Relaxed structures: P41212 Ti5Si4(001) on I4/mmm Ba2ZrS4(001)

1 cell of Ti5Si4(001) on 2 of Ba2ZrS4(001), with [010] along [1-10]; the film is strained by +5.0% and +5.0% in the plane and −2.1% along its normal. The learned potential PET-MAD placed the film on the substrate, for up to three pairs of terminations. DFT then relaxed up to 6 Å on each side of the interface, with the rest of the substrate held and the rest of the film rigid, and the same atoms of each slab alone.

The interface (12 Ba, 24 S, 16 Si, 20 Ti and 6 Zr atoms), relaxed in r2SCAN+rVV10:
78
Lattice="4.9585 4.9585 0 -4.9585 4.9585 0 0 0 48" pbc="T T F"
S -0.006 4.953 6.936
S 4.953 4.953 6.936
Ba -2.472 2.478 7.37
Ba -2.472 7.436 7.37
S 0.006 2.477 9.509
Zr -4.955 4.956 9.474
S -2.478 4.956 9.509
Zr 0.003 4.956 9.474
S 2.48 4.956 9.509
S 0.006 7.435 9.509
Ba -2.479 2.479 11.745
Ba 2.479 2.479 11.745
S 0 0 12.088
S 0 4.958 12.088
S -2.479 2.479 14.811
S 2.479 2.479 14.811
Ba 0 0 15.154
Ba 0 4.958 15.154
Zr -2.479 2.479 17.391
S 0 2.479 17.391
Zr 2.479 2.479 17.391
S -2.479 4.958 17.391
S 2.479 4.958 17.391
S 0 7.438 17.391
Ba 0 0 19.627
Ba 0 4.958 19.627
S -2.479 2.479 19.97
S 2.479 2.479 19.97
S 0 0 22.693
S 0 4.958 22.693
Ba -2.479 2.479 23.036
Ba 2.479 2.479 23.036
Zr -0.001 9.912 25.186
S -2.477 4.975 25.256
Zr -0.009 4.977 25.281
S 2.471 4.954 25.339
S -0.002 7.442 25.271
S -0.01 2.489 25.351
Ba 2.399 2.407 27.627
Ba 2.515 7.397 27.566
S -4.868 4.886 27.744
S -0.084 5.107 27.964
Ti -0.031 9.215 29.952
Ti -0.135 5.706 30.343
Si 2.776 5.531 30.503
Si -2.852 5.568 30.814
Ti -2.635 3.022 31.277
Ti 2.386 3.099 31.383
Si -0.108 3.651 31.899
Si -0.091 7.665 32.023
Ti -0.088 0.601 32.415
Ti 1.6 5.605 32.804
Ti -1.531 5.652 33.245
Si -1.608 2.618 33.552
Si 3.373 3.603 33.771
Ti 0.89 3.2 34.245
Ti 0.931 8.101 34.348
Si -3.632 5.621 34.819
Si 0.377 5.627 35.046
Ti 3.349 5.657 35.407
Ti -1.602 3.888 35.794
Ti -1.619 7.118 36.172
Si 0.387 2.176 36.516
Si 1.311 7.125 36.762
Ti -4.023 4.637 37.234
Ti 0.902 4.599 37.296
Si 3.361 4.184 37.838
Si -1.613 5.201 38.004
Ti -1.484 2.17 38.305
Ti 1.617 2.179 38.734
Ti -0.117 7.159 39.24
Si -0.09 4.285 39.633
Si 4.871 5.042 39.553
Ti 2.374 4.618 40.228
Ti -2.627 4.713 40.298
Si 2.18 7.139 40.642
Ti -0.184 2.168 40.953
Si -2.413 7.155 41.097

The strained slab of P41212 Ti5Si4(001) alone (16 Si and 20 Ti atoms), relaxed in r2SCAN+rVV10:
36
Lattice="4.9585 4.9585 0 -4.9585 4.9585 0 0 0 25.6" pbc="T T F"
Ti -0.068 9.197 7.233
Si 2.724 5.546 7.663
Ti -0.196 5.766 7.85
Si -2.878 5.59 7.988
Ti -2.645 3.047 8.489
Ti 2.375 3.128 8.598
Si -0.118 3.626 9.169
Si -0.09 7.767 9.308
Ti -0.092 0.59 9.619
Ti 1.588 5.63 10.034
Ti -1.532 5.696 10.477
Si -1.627 2.621 10.792
Si 3.346 3.628 11.022
Ti 0.876 3.21 11.501
Ti 0.922 8.125 11.613
Si -3.641 5.639 12.058
Si 0.373 5.643 12.289
Ti 3.339 5.672 12.652
Ti -1.612 3.902 13.039
Ti -1.629 7.133 13.416
Si 0.377 2.191 13.761
Si 1.301 7.14 14.006
Ti 0.893 4.614 14.541
Ti -4.032 4.652 14.479
Si 3.351 4.199 15.083
Si -1.623 5.216 15.249
Ti -1.493 2.185 15.55
Ti 1.607 2.194 15.979
Ti -0.126 7.173 16.485
Si -0.097 0.099 16.798
Si -0.099 4.3 16.877
Ti 2.365 4.633 17.473
Ti -2.637 4.728 17.543
Si 2.17 7.153 17.887
Ti -0.194 2.183 18.198
Si -2.422 7.17 18.342

The interface (12 Ba, 24 S, 16 Si, 20 Ti and 6 Zr atoms), relaxed in r2SCAN+rVV10:
78
Lattice="4.9585 4.9585 0 -4.9585 4.9585 0 0 0 48" pbc="T T F"
S -0.006 4.953 7.03
S 4.953 4.953 7.03
Ba -2.472 2.478 7.465
Ba -2.472 7.436 7.465
S 0.006 2.477 9.604
Zr -4.955 4.956 9.568
S -2.478 4.956 9.603
Zr 0.003 4.956 9.568
S 2.48 4.956 9.603
S 0.006 7.435 9.604
Ba -2.479 2.479 11.84
Ba 2.479 2.479 11.84
S 0 0 12.183
S 0 4.958 12.183
S -2.479 2.479 14.906
S 2.479 2.479 14.906
Ba 0 0 15.249
Ba 0 4.958 15.249
Zr -2.479 2.479 17.485
S 0 2.479 17.485
Zr 2.479 2.479 17.485
S -2.479 4.958 17.485
S 2.479 4.958 17.485
S 0 7.438 17.485
Ba 0 0 19.721
Ba 0 4.958 19.721
S -2.479 2.479 20.064
S 2.479 2.479 20.064
S 0 0 22.788
S 0 4.958 22.788
Ba -2.479 2.479 23.131
Ba 2.479 2.479 23.131
Zr 4.934 4.961 25.172
S -2.517 4.945 25.386
Zr -0.016 4.958 25.426
S 2.499 4.952 25.472
S 0.02 7.484 25.515
S 0.008 2.44 25.558
Ba -2.471 2.542 27.731
Ba -2.427 7.33 27.672
S -0.078 5.016 27.929
S -3.566 4.963 29.411
Si 2.972 4.863 29.686
Ti 0.285 4.685 30.212
Ti 0.083 1.673 30.425
Ti -0.047 8.57 30.98
Si -1.695 3.278 31.13
Si 2.214 3.236 31.238
Ti -2.382 5.694 31.696
Ti 2.616 5.829 31.976
Si 0.132 6.291 32.329
Si 0.165 0.465 32.67
Ti 0.232 3.359 32.997
Ti -3.123 3.363 33.282
Ti -1.332 8.288 33.707
Si -1.371 5.346 34.067
Si -1.352 1.375 34.361
Ti 1.119 5.919 34.763
Ti -3.764 5.899 34.887
Si 1.581 3.407 35.354
Si 0.616 8.361 35.561
Ti -1.348 3.443 35.933
Ti -1.343 6.641 36.316
Ti 3.588 4.883 36.715
Si 0.665 4.92 37.074
Si -3.391 4.915 37.247
Ti 1.18 2.438 37.776
Ti 1.138 7.336 37.856
Si -1.348 1.979 38.362
Si -1.358 7.935 38.555
Ti -1.272 4.912 38.802
Ti 1.919 4.929 39.343
Ti -4.788 4.985 39.543
Si 0.099 2.918 40.122
Si 0.093 6.899 40.222
Ti -2.436 2.505 40.647
Ti -2.471 7.322 40.728
Si -2.682 4.911 41

The strained slab of P41212 Ti5Si4(001) alone (16 Si and 20 Ti atoms), relaxed in r2SCAN+rVV10:
36
Lattice="4.9585 4.9585 0 -4.9585 4.9585 0 0 0 25.6" pbc="T T F"
Si 2.9 4.872 7.136
Ti 0.287 4.699 7.819
Ti 0.031 1.673 7.869
Si -1.813 3.344 8.477
Ti -0.104 8.597 8.52
Si 2.2 3.251 8.769
Ti -2.42 5.725 9.257
Ti 2.565 5.846 9.465
Si 0.091 6.319 9.841
Si 0.127 0.535 10.125
Ti 0.162 3.369 10.424
Ti -3.163 3.398 10.759
Ti -1.367 8.338 11.21
Si -1.405 5.36 11.566
Si -1.387 1.397 11.836
Ti 1.089 5.946 12.254
Ti -3.802 5.916 12.366
Si 1.54 3.427 12.84
Si 0.575 8.381 13.047
Ti -1.389 3.463 13.418
Ti -1.383 6.661 13.802
Ti 3.547 4.903 14.2
Si 0.624 4.941 14.56
Si -3.432 4.935 14.732
Ti 1.139 2.458 15.261
Ti 1.097 7.357 15.341
Si -1.389 1.999 15.848
Si -1.399 7.955 16.041
Ti -1.312 4.932 16.288
Ti 1.879 4.949 16.828
Ti -4.829 5.005 17.029
Si 0.059 2.939 17.608
Si 0.052 6.919 17.707
Ti -2.477 2.525 18.132
Ti -2.512 7.342 18.213
Si -2.723 4.931 18.485

The interface (12 Ba, 24 S, 16 Si, 20 Ti and 6 Zr atoms), relaxed in r2SCAN+rVV10:
78
Lattice="4.9585 4.9585 0 -4.9585 4.9585 0 0 0 48" pbc="T T F"
S -0.006 4.953 7.192
S 4.953 4.953 7.192
Ba -2.472 2.478 7.626
Ba -2.472 7.436 7.626
Zr -4.955 4.956 9.73
Zr 0.003 4.956 9.73
S 0.006 2.477 9.765
S -2.478 4.956 9.765
S 2.48 4.956 9.765
S 0.006 7.435 9.765
Ba -2.479 2.479 12.001
Ba 2.479 2.479 12.001
S 0 0 12.344
S 0 4.958 12.344
S -2.479 2.479 15.067
S 2.479 2.479 15.067
Ba 0 0 15.41
Ba 0 4.958 15.41
Zr -2.479 2.479 17.647
S 0 2.479 17.647
Zr 2.479 2.479 17.647
S -2.479 4.958 17.647
S 2.479 4.958 17.647
S 0 7.438 17.647
Ba 0 0 19.883
Ba 0 4.958 19.883
S -2.479 2.479 20.226
S 2.479 2.479 20.226
S 0 0 22.949
S 0 4.958 22.949
Ba -2.479 2.479 23.292
Ba 2.479 2.479 23.292
S 0.104 7.448 25.416
S -0.196 2.486 25.518
Zr -0.022 5.012 25.458
Zr -0.023 9.88 25.459
S 2.469 4.803 25.754
S -2.494 5.111 25.773
Ba 2.461 7.433 27.745
Ba 1.797 2.473 27.807
S 0.197 5.467 28.277
S 0.183 9.499 28.395
Ti -0.665 7.503 29.835
Si -1.097 4.545 29.895
Si 3.899 5.308 30.227
Ti 1.428 5.045 30.528
Ti -3.446 5.002 30.612
Si 2.028 2.516 31.122
Si 1.291 7.472 31.307
Ti -0.813 2.524 31.652
Ti -0.835 5.782 32.083
Ti -0.857 8.868 32.483
Si 1.143 4.033 32.834
Si -2.835 4.024 33.007
Ti -3.246 6.495 33.515
Ti 1.685 6.445 33.599
Si -0.796 1.087 34.064
Si -0.798 6.995 34.32
Ti -0.795 4.019 34.645
Ti 2.412 4.019 35.056
Ti 0.678 8.995 35.43
Si 0.699 2.031 35.8
Si 0.689 6.052 36.014
Ti 3.155 6.442 36.463
Ti -1.836 6.491 36.576
Si -2.231 4.027 37.058
Si 3.708 4.042 37.279
Ti 0.714 3.946 37.624
Ti 0.705 0.803 38.041
Ti 0.77 7.501 38.433
Si -1.381 2.49 38.756
Si -2.222 7.465 38.916
Ti -1.727 4.969 39.47
Ti 3.28 5.06 39.576
Si 0.778 5.319 40.042
Ti 0.594 2.654 40.244
Si -4.144 4.628 40.367
Ti 2.165 7.452 40.83

The strained slab of P41212 Ti5Si4(001) alone (16 Si and 20 Ti atoms), relaxed in r2SCAN+rVV10:
36
Lattice="4.9585 4.9585 0 -4.9585 4.9585 0 0 0 25.6" pbc="T T F"
Si -0.802 4.891 7.18
Ti -0.78 7.587 7.381
Si 4.166 5.206 7.698
Ti 1.619 5.092 8.027
Ti -3.212 5.048 8.092
Si 2.039 2.564 8.693
Si 1.325 7.519 8.793
Ti -0.846 2.554 9.111
Ti -0.819 5.841 9.593
Ti -0.75 8.886 10.087
Si 1.121 4.071 10.337
Si -2.828 4.054 10.518
Ti -3.238 6.517 11.053
Ti 1.685 6.476 11.12
Si -0.801 1.153 11.564
Si -0.802 7.011 11.844
Ti -0.799 4.061 12.161
Ti 2.414 4.056 12.571
Ti 0.68 9.032 12.945
Si 0.7 2.068 13.315
Si 0.691 6.09 13.529
Ti 3.157 6.479 13.978
Ti -1.834 6.529 14.091
Si -2.229 4.065 14.573
Si 3.71 4.079 14.794
Ti 0.716 3.983 15.139
Ti 0.707 0.841 15.556
Ti 0.772 7.538 15.948
Si -1.379 2.528 16.271
Si -2.22 7.502 16.431
Ti -1.725 5.007 16.985
Ti 3.282 5.098 17.091
Si 0.78 5.356 17.557
Ti 0.596 2.692 17.759
Si -4.142 4.665 17.882
Ti 2.167 7.489 18.345
